Relaxed surfaces of Co16BSi7P8 (P1)

Miller indices refer to the conventional cell with roughly a = 6.4 Å, b = 5.6 Å, c = 9.9 Å, alpha = 90.0°, beta = 90.1°, gamma = 90.0°. A slab's termination, or an adsorbate's site, needn't be the most stable one. Unless it was free, the lattice is the bulk crystal's, which may come from another functional.

A (210) slab (4 B, 64 Co, 32 P and 28 Si atoms), relaxed in r2SCAN with the first 51 atoms held:
128
Lattice="9.9732 0 0 0.0437 12.8934 0 0 0 24.2521" pbc="T T F"
P 4.099 12.171 9.9
Co 7.491 0.637 10.497
Co 2.467 0.653 10.518
Co 5.034 10.305 10.481
Co 9.976 3.896 10.558
Co 7.549 6.884 10.639
Co 5.015 3.747 10.708
Co 2.51 6.967 10.692
Co 9.982 10.258 10.704
Co 4.993 1.118 10.771
Co 9.959 1.132 10.768
Co 2.526 10.825 10.775
Co 7.551 10.754 10.84
Co 7.523 4.243 10.904
Co 2.513 4.227 10.993
Co 5.007 7.451 10.983
Co 9.983 7.465 10.985
P 0.909 5.616 11.552
P 5.954 5.596 11.57
Si 1.64 8.915 11.639
Si 6.58 8.89 11.621
P 1.494 2.376 11.665
P 6.606 2.371 11.655
Si 0.913 12.107 11.715
Si 5.987 12.118 11.695
Si 4.088 10.506 12.537
Si 3.431 0.826 12.583
Si 8.43 0.805 12.599
P 9.083 4.094 12.621
P 3.434 7.392 12.614
P 8.427 7.412 12.569
B 9.103 10.651 12.592
P 4.074 4.154 12.664
Co 5.009 2.287 13.244
Co 2.485 5.529 13.281
Co 7.509 5.513 13.26
Co 9.995 8.772 13.322
Co 7.568 11.76 13.402
Co 9.958 2.241 13.468
Co 2.501 2.808 13.538
Co 5.012 5.994 13.535
Co 9.977 6.009 13.532
Co 5.034 8.623 13.472
Co 2.529 11.843 13.456
Co 7.526 2.737 13.604
Co 7.542 9.119 13.667
Co 5.026 12.327 13.746
Co 10.001 12.342 13.749
Co 2.532 9.103 13.757
P 0.928 10.492 14.316
P 5.972 10.472 14.334
P 3.425 10.462 7.083
P 8.42 10.471 7.148
Si 4.092 0.672 7.193
P 4.139 7.269 7.177
Si 3.412 3.94 7.276
P 9.139 7.179 7.291
Si 8.4 3.924 7.369
B 9.043 0.715 7.808
Co 5.02 5.37 7.795
Co 2.506 8.555 7.89
Co 7.511 8.55 7.883
Co 2.508 2.03 8.011
Co 7.526 1.965 8.024
Co 2.571 5.917 8.017
Co 4.955 9.122 8.047
Co 5.033 11.678 8.026
Co 9.988 11.75 8.04
Co 9.951 5.336 8.125
Co 9.935 9.125 8.056
Co 4.947 2.558 8.207
Co 7.591 5.882 8.201
Co 7.626 12.25 8.209
Co 9.903 2.54 8.262
Co 2.589 12.212 8.263
P 0.944 0.697 8.678
P 5.933 0.682 8.725
Si 1.595 4.005 8.822
Si 6.499 4.006 8.809
P 1.589 10.339 8.779
P 6.616 10.336 8.803
Si 0.933 7.218 8.9
Si 5.92 7.213 8.861
Si 4.044 5.625 9.768
Si 3.488 8.841 9.84
P 3.438 2.505 9.866
P 8.416 2.534 9.866
B 9.075 5.78 9.865
Si 8.473 8.826 9.863
P 9.087 12.08 9.963
Si 1.607 0.885 14.345
Si 6.529 0.874 14.346
P 1.528 7.267 14.38
P 6.585 7.255 14.365
Si 0.911 4.1 14.479
Si 5.986 4.102 14.461
Si 4.087 2.568 15.387
Si 3.479 5.718 15.419
Si 8.474 5.729 15.391
P 9.078 9.081 15.425
P 8.422 12.352 15.404
P 4.076 9.076 15.518
P 3.456 12.347 15.489
B 9.057 2.631 15.72
Co 0.029 0.786 15.982
Co 5.073 7.19 16.009
Co 7.48 10.449 15.956
Co 2.462 10.462 15.963
Co 0.067 7.199 16.058
Co 5.089 0.659 16.173
Co 7.559 1.3 16.228
Co 7.49 3.835 16.215
Co 2.428 3.853 16.227
Co 2.516 7.727 16.208
Co 7.531 7.731 16.193
Co 5.046 10.983 16.201
Co 10.007 11.029 16.183
Co 2.486 1.239 16.339
Co 5.016 4.406 16.423
Co 9.939 4.401 16.439
Si 1.61 5.815 16.927
Si 6.638 5.821 16.929
P 0.818 2.523 16.959
P 5.901 2.511 17.021
Si 0.924 9.107 16.99
Si 5.949 9.083 17.013
P 6.669 12.246 17.121
P 1.577 12.279 17.118

A (210) slab (4 B, 64 Co, 32 P and 28 Si atoms), relaxed in r2SCAN with the first 64 atoms held:
128
Lattice="9.9732 0 0 0.0437 12.8934 0 0 0 24.2521" pbc="T T F"
P 6.669 12.246 5.881
P 1.577 12.279 5.884
P 0.818 2.523 6.043
P 5.901 2.511 5.981
Si 0.924 9.107 6.012
Si 5.949 9.083 5.989
Si 1.61 5.815 6.075
Si 6.638 5.821 6.073
Co 5.016 4.406 6.579
Co 9.939 4.401 6.563
Co 2.486 1.239 6.663
Co 5.089 0.659 6.829
Co 7.559 1.3 6.774
Co 7.49 3.835 6.787
Co 2.428 3.853 6.775
Co 2.516 7.727 6.794
Co 7.531 7.731 6.809
Co 5.046 10.983 6.801
Co 10.007 11.029 6.819
Co 0.067 7.199 6.944
Co 0.029 0.786 7.02
Co 5.073 7.19 6.993
Co 7.48 10.449 7.046
Co 2.462 10.462 7.039
B 9.057 2.631 7.282
P 4.076 9.076 7.484
P 3.456 12.347 7.514
Si 4.087 2.568 7.615
Si 3.479 5.718 7.583
Si 8.474 5.729 7.611
P 9.078 9.081 7.577
P 8.422 12.352 7.598
Si 0.911 4.1 8.523
Si 5.986 4.102 8.541
P 1.528 7.267 8.622
P 6.585 7.255 8.638
Si 1.607 0.885 8.658
Si 6.529 0.874 8.656
P 0.928 10.492 8.686
P 5.972 10.472 8.668
Co 2.532 9.103 9.245
Co 7.542 9.119 9.335
Co 5.026 12.327 9.256
Co 10.001 12.342 9.253
Co 7.526 2.737 9.399
Co 9.958 2.241 9.534
Co 2.501 2.808 9.464
Co 5.012 5.994 9.467
Co 9.977 6.009 9.471
Co 5.034 8.623 9.53
Co 2.529 11.843 9.547
Co 7.568 11.76 9.6
Co 2.485 5.529 9.721
Co 7.509 5.513 9.742
Co 9.995 8.772 9.681
Co 5.009 2.287 9.758
P 4.074 4.154 10.338
Si 3.431 0.826 10.419
Si 8.43 0.805 10.404
P 9.083 4.094 10.381
P 3.434 7.392 10.389
P 8.427 7.412 10.433
B 9.103 10.651 10.411
Si 4.088 10.506 10.465
P 1.476 2.358 11.328
P 6.601 2.381 11.343
Si 0.928 12.096 11.279
Si 5.972 12.103 11.3
P 0.924 5.594 11.436
P 5.95 5.591 11.432
Si 1.642 8.909 11.365
Si 6.566 8.89 11.377
Co 2.519 4.198 12.012
Co 5.002 7.428 12.027
Co 9.991 7.433 12.017
Co 4.994 1.096 12.248
Co 7.53 4.279 12.172
Co 9.964 10.23 12.231
Co 7.51 10.752 12.216
Co 9.958 1.109 12.277
Co 5.021 3.731 12.28
Co 7.535 6.908 12.333
Co 2.511 6.954 12.282
Co 2.501 10.8 12.279
Co 0.014 3.874 12.42
Co 7.48 0.638 12.459
Co 2.463 0.651 12.465
Co 5.024 10.298 12.509
P 9.086 12.056 13.026
P 3.437 2.488 13.136
P 8.408 2.52 13.135
B 9.062 5.772 13.119
Si 8.469 8.814 13.133
P 4.075 12.147 13.083
Si 4.038 5.606 13.232
Si 3.483 8.817 13.169
Si 0.933 7.199 14.098
Si 5.909 7.191 14.138
Si 1.594 3.981 14.173
Si 6.477 3.973 14.217
P 6.601 10.308 14.214
P 0.936 0.677 14.338
P 5.924 0.659 14.271
P 1.583 10.315 14.252
Co 9.896 2.52 14.729
Co 7.596 5.85 14.73
Co 2.577 12.194 14.731
Co 4.934 2.53 14.796
Co 7.615 12.222 14.756
Co 9.951 5.313 14.858
Co 9.924 9.102 14.94
Co 7.516 1.941 14.98
Co 2.5 2.009 14.992
Co 2.566 5.897 14.98
Co 4.944 9.099 14.956
Co 5.018 11.655 14.966
Co 9.976 11.727 14.962
Co 2.499 8.53 15.123
Co 7.504 8.519 15.114
B 9.03 0.688 15.182
Co 5.011 5.352 15.211
Si 8.402 3.907 15.624
Si 3.403 3.921 15.726
P 9.133 7.147 15.704
Si 4.083 0.645 15.803
P 4.132 7.248 15.833
P 3.417 10.443 15.927
P 8.41 10.447 15.854

A (210) slab with H2O added as an adsorbate (4 B, 64 Co, 2 H, 1 O, 32 P and 28 Si atoms), relaxed in r2SCAN with the first 64 atoms held:
131
Lattice="9.9732 0 0 0.0437 12.8934 0 0 0 24.2521" pbc="T T F"
P 3.425 10.462 5.833
Si 4.092 0.672 5.943
P 4.139 7.269 5.927
P 8.42 10.471 5.898
Si 3.412 3.94 6.026
P 9.139 7.179 6.041
Si 8.4 3.924 6.119
Co 5.02 5.37 6.545
B 9.043 0.715 6.558
Co 2.506 8.555 6.64
Co 7.511 8.55 6.633
Co 2.508 2.03 6.761
Co 7.526 1.965 6.774
Co 2.571 5.917 6.767
Co 4.955 9.122 6.797
Co 9.935 9.125 6.806
Co 5.033 11.678 6.776
Co 9.988 11.75 6.79
Co 9.951 5.336 6.875
Co 9.903 2.54 7.012
Co 4.947 2.558 6.957
Co 7.591 5.882 6.951
Co 2.589 12.212 7.013
Co 7.626 12.25 6.959
P 0.944 0.697 7.428
P 5.933 0.682 7.475
P 1.589 10.339 7.529
Si 1.595 4.005 7.572
Si 6.499 4.006 7.559
Si 5.92 7.213 7.611
P 6.616 10.336 7.553
Si 0.933 7.218 7.65
Si 4.044 5.625 8.518
P 3.438 2.505 8.616
P 8.416 2.534 8.616
B 9.075 5.78 8.615
Si 3.488 8.841 8.59
Si 8.473 8.826 8.613
P 9.087 12.08 8.713
P 4.099 12.171 8.65
Co 7.491 0.637 9.247
Co 5.034 10.305 9.231
Co 2.467 0.653 9.268
Co 9.976 3.896 9.308
Co 7.549 6.884 9.389
Co 2.51 6.967 9.442
Co 4.993 1.118 9.521
Co 9.959 1.132 9.518
Co 5.015 3.747 9.458
Co 9.982 10.258 9.454
Co 2.526 10.825 9.525
Co 7.551 10.754 9.59
Co 2.513 4.227 9.743
Co 7.523 4.243 9.654
Co 5.007 7.451 9.733
Co 9.983 7.465 9.735
P 0.909 5.616 10.302
P 5.954 5.596 10.32
P 1.494 2.376 10.415
P 6.606 2.371 10.405
Si 1.64 8.915 10.389
Si 6.58 8.89 10.371
Si 5.987 12.118 10.445
Si 0.913 12.107 10.465
Si 3.44 0.832 11.336
P 8.431 7.424 11.311
Si 4.099 10.533 11.284
B 9.107 10.664 11.347
Si 8.429 0.809 11.352
P 9.091 4.108 11.392
P 4.071 4.162 11.416
P 3.45 7.407 11.354
Co 5.002 2.316 12.018
Co 2.488 5.547 12.04
Co 7.504 5.525 12.015
Co 0.028 2.242 12.138
Co 10 8.772 12.126
Co 5.03 8.647 12.245
Co 7.575 11.778 12.196
Co 2.513 2.815 12.277
Co 7.518 2.759 12.285
Co 5.003 5.997 12.274
Co 9.975 6.02 12.253
Co 2.55 11.849 12.258
Co 7.542 9.127 12.402
Co 2.547 9.114 12.464
Co 5.025 12.346 12.486
Co 9.996 12.355 12.472
P 0.959 10.531 13.008
Si 1.596 0.91 13.112
Si 6.537 0.913 13.111
P 1.55 7.273 13.107
P 6.586 7.264 13.107
P 5.982 10.507 13.06
Si 0.917 4.107 13.219
Si 6.005 4.114 13.225
Si 4.079 2.585 14.139
Si 8.461 5.729 14.14
Si 3.478 5.737 14.169
P 9.067 9.102 14.189
P 8.421 12.386 14.165
P 4.089 9.104 14.271
P 3.466 12.368 14.253
Co 0.074 7.211 14.74
Co 5.073 7.213 14.735
Co 2.467 10.486 14.704
Co 7.489 10.476 14.701
Co 0.025 0.801 14.77
B 9.047 2.626 14.796
Co 5.09 0.679 14.929
Co 2.529 7.751 14.944
Co 7.53 7.751 14.943
Co 0.041 11.05 14.873
Co 5.058 11.002 14.949
Co 7.546 1.302 15.031
Co 2.43 3.878 14.976
Co 7.479 3.856 15.035
Co 2.487 1.243 15.115
Co 5.012 4.429 15.175
Co 9.94 4.416 15.182
Si 1.601 5.854 15.675
Si 6.629 5.855 15.696
Si 0.947 9.123 15.671
P 0.865 2.548 15.774
P 5.872 2.529 15.789
Si 5.957 9.1 15.771
P 1.559 12.27 15.875
P 6.665 12.253 15.891
H 9.447 8.575 17.476
O 0.249 9.17 17.479
H 9.89 10.072 17.639

A (210) slab with H2O added as an adsorbate (4 B, 64 Co, 2 H, 1 O, 32 P and 28 Si atoms), relaxed in r2SCAN with the first 64 atoms held:
131
Lattice="9.9732 0 0 0.0437 12.8934 0 0 0 24.2521" pbc="T T F"
P 6.669 12.246 5.881
P 1.577 12.279 5.884
P 0.818 2.523 6.043
P 5.901 2.511 5.981
Si 0.924 9.107 6.012
Si 5.949 9.083 5.989
Si 1.61 5.815 6.075
Si 6.638 5.821 6.073
Co 5.016 4.406 6.579
Co 9.939 4.401 6.563
Co 2.486 1.239 6.663
Co 5.089 0.659 6.829
Co 7.559 1.3 6.774
Co 7.49 3.835 6.787
Co 2.428 3.853 6.775
Co 2.516 7.727 6.794
Co 7.531 7.731 6.809
Co 5.046 10.983 6.801
Co 10.007 11.029 6.819
Co 0.067 7.199 6.944
Co 0.029 0.786 7.02
Co 5.073 7.19 6.993
Co 7.48 10.449 7.046
Co 2.462 10.462 7.039
B 9.057 2.631 7.282
P 4.076 9.076 7.484
P 3.456 12.347 7.514
Si 4.087 2.568 7.615
Si 3.479 5.718 7.583
Si 8.474 5.729 7.611
P 9.078 9.081 7.577
P 8.422 12.352 7.598
Si 0.911 4.1 8.523
Si 5.986 4.102 8.541
P 1.528 7.267 8.622
P 6.585 7.255 8.638
Si 1.607 0.885 8.658
Si 6.529 0.874 8.656
P 0.928 10.492 8.686
P 5.972 10.472 8.668
Co 2.532 9.103 9.245
Co 7.542 9.119 9.335
Co 5.026 12.327 9.256
Co 10.001 12.342 9.253
Co 7.526 2.737 9.399
Co 9.958 2.241 9.534
Co 2.501 2.808 9.464
Co 5.012 5.994 9.467
Co 9.977 6.009 9.471
Co 5.034 8.623 9.53
Co 2.529 11.843 9.547
Co 7.568 11.76 9.6
Co 2.485 5.529 9.721
Co 7.509 5.513 9.742
Co 9.995 8.772 9.681
Co 5.009 2.287 9.758
P 4.074 4.154 10.338
Si 3.431 0.826 10.419
Si 8.43 0.805 10.404
P 9.083 4.094 10.381
P 3.434 7.392 10.389
P 8.427 7.412 10.433
B 9.103 10.651 10.411
Si 4.088 10.506 10.465
P 1.473 2.359 11.327
P 6.601 2.384 11.346
Si 0.927 12.096 11.279
Si 5.971 12.109 11.301
P 0.922 5.595 11.435
P 5.951 5.595 11.433
Si 1.642 8.907 11.364
Si 6.57 8.888 11.377
Co 2.518 4.202 12.006
Co 5.003 7.431 12.034
Co 9.993 7.434 12.019
Co 7.53 4.28 12.174
Co 9.967 10.231 12.233
Co 7.513 10.754 12.21
Co 4.991 1.102 12.269
Co 9.957 1.108 12.277
Co 5.021 3.737 12.283
Co 7.537 6.911 12.336
Co 2.51 6.955 12.283
Co 2.498 10.797 12.28
Co 0.014 3.875 12.42
Co 7.48 0.64 12.46
Co 2.458 0.653 12.466
Co 5.025 10.29 12.499
P 9.087 12.055 13.027
P 3.432 2.497 13.126
P 8.408 2.521 13.137
B 9.065 5.773 13.123
Si 8.476 8.814 13.132
P 4.068 12.139 13.061
Si 4.034 5.608 13.232
Si 3.478 8.815 13.175
Si 0.933 7.207 14.105
Si 5.91 7.179 14.143
Si 1.597 3.993 14.17
Si 6.482 3.97 14.219
P 6.616 10.297 14.201
P 0.927 0.669 14.343
P 5.941 0.664 14.291
P 1.578 10.316 14.252
Co 9.901 2.52 14.726
Co 7.601 5.848 14.732
Co 2.582 12.193 14.743
Co 4.927 2.526 14.788
Co 7.61 12.218 14.757
Co 9.954 5.316 14.859
Co 4.95 9.095 14.946
Co 9.925 9.106 14.944
Co 5.032 11.649 14.915
Co 7.526 1.942 14.994
Co 2.484 2.016 14.978
Co 2.567 5.904 14.981
Co 9.97 11.723 14.967
Co 2.505 8.545 15.146
Co 7.504 8.512 15.105
B 9.028 0.683 15.199
Co 5.009 5.346 15.207
Si 8.407 3.91 15.632
Si 4.053 0.654 15.734
Si 3.399 3.913 15.736
P 9.137 7.151 15.721
P 4.135 7.245 15.845
P 8.405 10.443 15.876
P 3.452 10.461 15.929
O 4.476 0.382 17.601
H 4.441 12.306 17.729
H 5.406 0.616 17.757

A (210) slab with NH3 added as an adsorbate (4 B, 64 Co, 3 H, 1 N, 32 P and 28 Si atoms), relaxed in r2SCAN with the first 64 atoms held:
132
Lattice="9.9732 0 0 0.0437 12.8934 0 0 0 24.2521" pbc="T T F"
P 6.669 12.246 5.881
P 1.577 12.279 5.884
P 0.818 2.523 6.043
P 5.901 2.511 5.981
Si 0.924 9.107 6.012
Si 5.949 9.083 5.989
Si 1.61 5.815 6.075
Si 6.638 5.821 6.073
Co 5.016 4.406 6.579
Co 9.939 4.401 6.563
Co 2.486 1.239 6.663
Co 5.089 0.659 6.829
Co 7.559 1.3 6.774
Co 7.49 3.835 6.787
Co 2.428 3.853 6.775
Co 2.516 7.727 6.794
Co 7.531 7.731 6.809
Co 5.046 10.983 6.801
Co 10.007 11.029 6.819
Co 0.067 7.199 6.944
Co 0.029 0.786 7.02
Co 5.073 7.19 6.993
Co 7.48 10.449 7.046
Co 2.462 10.462 7.039
B 9.057 2.631 7.282
P 4.076 9.076 7.484
P 3.456 12.347 7.514
Si 4.087 2.568 7.615
Si 3.479 5.718 7.583
Si 8.474 5.729 7.611
P 9.078 9.081 7.577
P 8.422 12.352 7.598
Si 0.911 4.1 8.523
Si 5.986 4.102 8.541
P 1.528 7.267 8.622
P 6.585 7.255 8.638
Si 1.607 0.885 8.658
Si 6.529 0.874 8.656
P 0.928 10.492 8.686
P 5.972 10.472 8.668
Co 2.532 9.103 9.245
Co 7.542 9.119 9.335
Co 5.026 12.327 9.256
Co 10.001 12.342 9.253
Co 7.526 2.737 9.399
Co 9.958 2.241 9.534
Co 2.501 2.808 9.464
Co 5.012 5.994 9.467
Co 9.977 6.009 9.471
Co 5.034 8.623 9.53
Co 2.529 11.843 9.547
Co 7.568 11.76 9.6
Co 2.485 5.529 9.721
Co 7.509 5.513 9.742
Co 9.995 8.772 9.681
Co 5.009 2.287 9.758
P 4.074 4.154 10.338
Si 3.431 0.826 10.419
Si 8.43 0.805 10.404
P 9.083 4.094 10.381
P 3.434 7.392 10.389
P 8.427 7.412 10.433
B 9.103 10.651 10.411
Si 4.088 10.506 10.465
P 1.472 2.359 11.326
P 6.601 2.382 11.346
Si 0.927 12.096 11.279
Si 5.97 12.109 11.303
P 0.921 5.594 11.434
P 5.951 5.594 11.433
Si 1.642 8.906 11.363
Si 6.569 8.888 11.377
Co 2.517 4.201 12.004
Co 5.003 7.431 12.034
Co 9.992 7.433 12.019
Co 7.531 4.279 12.17
Co 9.966 10.231 12.233
Co 7.512 10.753 12.21
Co 4.991 1.102 12.273
Co 9.957 1.108 12.277
Co 5.021 3.739 12.28
Co 7.537 6.91 12.336
Co 2.509 6.954 12.282
Co 2.498 10.797 12.28
Co 0.014 3.874 12.42
Co 7.48 0.639 12.46
Co 2.457 0.651 12.467
Co 5.024 10.291 12.501
P 9.086 12.055 13.026
P 3.43 2.498 13.123
P 8.409 2.52 13.136
B 9.066 5.771 13.123
Si 8.476 8.813 13.132
P 4.068 12.139 13.065
Si 4.032 5.606 13.231
Si 3.479 8.814 13.173
Si 0.932 7.202 14.104
Si 5.909 7.175 14.144
Si 1.6 3.987 14.171
Si 6.485 3.97 14.213
P 6.615 10.294 14.202
P 0.927 0.666 14.346
P 5.936 0.663 14.3
P 1.579 10.314 14.251
Co 9.901 2.517 14.727
Co 7.601 5.846 14.733
Co 2.581 12.19 14.749
Co 4.928 2.53 14.764
Co 7.607 12.215 14.757
Co 9.955 5.311 14.858
Co 4.949 9.091 14.945
Co 9.925 9.103 14.942
Co 5.03 11.646 14.921
Co 7.525 1.94 14.991
Co 2.487 2.007 14.977
Co 2.566 5.898 14.98
Co 9.968 11.72 14.965
Co 2.504 8.54 15.142
Co 7.504 8.509 15.105
B 9.026 0.68 15.197
Co 5.007 5.34 15.203
Si 8.405 3.908 15.633
Si 3.399 3.9 15.743
P 9.138 7.148 15.723
Si 4.059 0.651 15.757
P 4.133 7.238 15.844
P 8.405 10.44 15.877
P 3.447 10.457 15.922
N 4.531 0.508 17.627
H 5.547 0.475 17.706
H 4.201 12.525 17.994
H 4.184 1.291 18.177

A (210) slab with NH3 added as an adsorbate (4 B, 64 Co, 3 H, 1 N, 32 P and 28 Si atoms), relaxed in r2SCAN with the first 64 atoms held:
132
Lattice="9.9732 0 0 0.0437 12.8934 0 0 0 24.2521" pbc="T T F"
P 3.425 10.462 5.833
Si 4.092 0.672 5.943
P 4.139 7.269 5.927
P 8.42 10.471 5.898
Si 3.412 3.94 6.026
P 9.139 7.179 6.041
Si 8.4 3.924 6.119
Co 5.02 5.37 6.545
B 9.043 0.715 6.558
Co 2.506 8.555 6.64
Co 7.511 8.55 6.633
Co 2.508 2.03 6.761
Co 7.526 1.965 6.774
Co 2.571 5.917 6.767
Co 4.955 9.122 6.797
Co 9.935 9.125 6.806
Co 5.033 11.678 6.776
Co 9.988 11.75 6.79
Co 9.951 5.336 6.875
Co 9.903 2.54 7.012
Co 4.947 2.558 6.957
Co 7.591 5.882 6.951
Co 2.589 12.212 7.013
Co 7.626 12.25 6.959
P 0.944 0.697 7.428
P 5.933 0.682 7.475
P 1.589 10.339 7.529
Si 1.595 4.005 7.572
Si 6.499 4.006 7.559
Si 5.92 7.213 7.611
P 6.616 10.336 7.553
Si 0.933 7.218 7.65
Si 4.044 5.625 8.518
P 3.438 2.505 8.616
P 8.416 2.534 8.616
B 9.075 5.78 8.615
Si 3.488 8.841 8.59
Si 8.473 8.826 8.613
P 9.087 12.08 8.713
P 4.099 12.171 8.65
Co 7.491 0.637 9.247
Co 5.034 10.305 9.231
Co 2.467 0.653 9.268
Co 9.976 3.896 9.308
Co 7.549 6.884 9.389
Co 2.51 6.967 9.442
Co 4.993 1.118 9.521
Co 9.959 1.132 9.518
Co 5.015 3.747 9.458
Co 9.982 10.258 9.454
Co 2.526 10.825 9.525
Co 7.551 10.754 9.59
Co 2.513 4.227 9.743
Co 7.523 4.243 9.654
Co 5.007 7.451 9.733
Co 9.983 7.465 9.735
P 0.909 5.616 10.302
P 5.954 5.596 10.32
P 1.494 2.376 10.415
P 6.606 2.371 10.405
Si 1.64 8.915 10.389
Si 6.58 8.89 10.371
Si 5.987 12.118 10.445
Si 0.913 12.107 10.465
Si 3.44 0.832 11.336
P 8.431 7.425 11.312
Si 4.099 10.534 11.285
B 9.107 10.663 11.349
Si 8.43 0.81 11.352
P 9.091 4.109 11.392
P 4.072 4.162 11.416
P 3.451 7.408 11.353
Co 5.002 2.316 12.017
Co 2.488 5.547 12.038
Co 7.504 5.526 12.014
Co 0.029 2.243 12.134
Co 10.002 8.769 12.132
Co 5.03 8.648 12.244
Co 7.575 11.778 12.196
Co 2.514 2.816 12.277
Co 7.518 2.76 12.284
Co 5.003 5.997 12.274
Co 9.975 6.018 12.252
Co 2.55 11.85 12.26
Co 7.544 9.129 12.401
Co 2.548 9.114 12.463
Co 5.025 12.347 12.486
Co 9.996 12.356 12.472
P 0.959 10.531 13.005
Si 1.594 0.912 13.114
Si 6.538 0.915 13.111
P 1.55 7.272 13.105
P 6.586 7.266 13.106
P 5.982 10.507 13.058
Si 0.918 4.108 13.219
Si 6.006 4.114 13.224
Si 4.078 2.586 14.139
Si 8.462 5.728 14.139
Si 3.473 5.74 14.169
P 9.071 9.103 14.203
P 8.421 12.39 14.166
P 4.089 9.106 14.269
P 3.467 12.369 14.253
Co 0.076 7.21 14.73
Co 5.073 7.214 14.735
Co 2.467 10.488 14.699
Co 7.49 10.478 14.7
Co 0.026 0.802 14.776
B 9.048 2.627 14.806
Co 5.09 0.68 14.929
Co 2.53 7.755 14.94
Co 7.529 7.751 14.94
Co 5.059 11.004 14.948
Co 0.038 11.051 14.865
Co 7.546 1.304 15.032
Co 2.431 3.88 14.976
Co 7.478 3.857 15.037
Co 2.487 1.241 15.117
Co 5.01 4.43 15.173
Co 9.942 4.418 15.182
Si 1.603 5.862 15.683
Si 6.627 5.855 15.693
Si 0.949 9.127 15.689
P 5.87 2.53 15.789
P 0.868 2.55 15.775
Si 5.957 9.103 15.772
P 1.562 12.261 15.875
P 6.665 12.254 15.892
N 0.369 9.254 17.53
H 9.32 9.267 17.531
H 0.698 10.133 17.931
H 0.685 8.471 18.099

A (210) slab with NH3 added as an adsorbate (4 B, 64 Co, 3 H, 1 N, 32 P and 28 Si atoms), relaxed in r2SCAN with the first 64 atoms held:
132
Lattice="9.9732 0 0 0.0437 12.8934 0 0 0 24.2521" pbc="T T F"
P 6.669 12.246 5.881
P 1.577 12.279 5.884
P 0.818 2.523 6.043
P 5.901 2.511 5.981
Si 0.924 9.107 6.012
Si 5.949 9.083 5.989
Si 1.61 5.815 6.075
Si 6.638 5.821 6.073
Co 5.016 4.406 6.579
Co 9.939 4.401 6.563
Co 2.486 1.239 6.663
Co 5.089 0.659 6.829
Co 7.559 1.3 6.774
Co 7.49 3.835 6.787
Co 2.428 3.853 6.775
Co 2.516 7.727 6.794
Co 7.531 7.731 6.809
Co 5.046 10.983 6.801
Co 10.007 11.029 6.819
Co 0.067 7.199 6.944
Co 0.029 0.786 7.02
Co 5.073 7.19 6.993
Co 7.48 10.449 7.046
Co 2.462 10.462 7.039
B 9.057 2.631 7.282
P 4.076 9.076 7.484
P 3.456 12.347 7.514
Si 4.087 2.568 7.615
Si 3.479 5.718 7.583
Si 8.474 5.729 7.611
P 9.078 9.081 7.577
P 8.422 12.352 7.598
Si 0.911 4.1 8.523
Si 5.986 4.102 8.541
P 1.528 7.267 8.622
P 6.585 7.255 8.638
Si 1.607 0.885 8.658
Si 6.529 0.874 8.656
P 0.928 10.492 8.686
P 5.972 10.472 8.668
Co 2.532 9.103 9.245
Co 7.542 9.119 9.335
Co 5.026 12.327 9.256
Co 10.001 12.342 9.253
Co 7.526 2.737 9.399
Co 9.958 2.241 9.534
Co 2.501 2.808 9.464
Co 5.012 5.994 9.467
Co 9.977 6.009 9.471
Co 5.034 8.623 9.53
Co 2.529 11.843 9.547
Co 7.568 11.76 9.6
Co 2.485 5.529 9.721
Co 7.509 5.513 9.742
Co 9.995 8.772 9.681
Co 5.009 2.287 9.758
P 4.074 4.154 10.338
Si 3.431 0.826 10.419
Si 8.43 0.805 10.404
P 9.083 4.094 10.381
P 3.434 7.392 10.389
P 8.427 7.412 10.433
B 9.103 10.651 10.411
Si 4.088 10.506 10.465
P 1.474 2.355 11.325
P 6.602 2.38 11.344
Si 0.924 12.097 11.279
Si 5.969 12.103 11.304
P 0.923 5.592 11.433
P 5.952 5.587 11.433
Si 1.637 8.908 11.365
Si 6.567 8.895 11.381
Co 2.519 4.196 12.003
Co 5.004 7.424 12.023
Co 9.99 7.43 12.018
Co 7.53 4.275 12.172
Co 9.961 10.239 12.24
Co 7.505 10.76 12.234
Co 4.991 1.096 12.251
Co 9.956 1.111 12.28
Co 5.019 3.73 12.279
Co 7.535 6.907 12.332
Co 2.51 6.951 12.28
Co 2.5 10.797 12.274
Co 0.014 3.875 12.413
Co 2.459 0.649 12.458
Co 7.476 0.642 12.458
Co 5.021 10.296 12.514
P 9.082 12.072 13.025
P 3.43 2.483 13.126
P 8.416 2.513 13.141
B 9.064 5.768 13.117
Si 8.465 8.814 13.134
P 4.067 12.146 13.084
Si 4.035 5.601 13.227
Si 3.486 8.811 13.166
Si 0.931 7.177 14.098
Si 5.908 7.178 14.138
Si 6.488 3.946 14.218
Si 1.596 3.975 14.162
P 1.593 10.286 14.24
P 6.596 10.298 14.229
P 5.932 0.639 14.269
P 0.865 0.659 14.358
Co 9.909 2.537 14.711
Co 7.593 5.831 14.718
Co 2.552 12.184 14.728
Co 7.619 12.195 14.732
Co 4.928 2.511 14.771
Co 9.945 5.296 14.853
Co 9.925 9.071 14.934
Co 9.99 11.66 14.918
Co 7.515 1.918 14.964
Co 2.48 1.988 14.973
Co 2.567 5.879 14.98
Co 4.941 9.084 14.96
Co 5.003 11.644 14.964
Co 2.501 8.509 15.117
Co 7.502 8.509 15.116
Co 5.01 5.328 15.199
B 9.049 0.654 15.536
Si 8.4 3.879 15.642
Si 3.398 3.891 15.719
P 9.126 7.127 15.698
Si 4.063 0.636 15.791
P 4.136 7.227 15.834
P 3.404 10.431 15.925
P 8.428 10.442 15.863
N 9.352 0.62 17.129
H 0.385 0.648 17.3
H 9.023 12.657 17.541
H 8.934 1.428 17.587
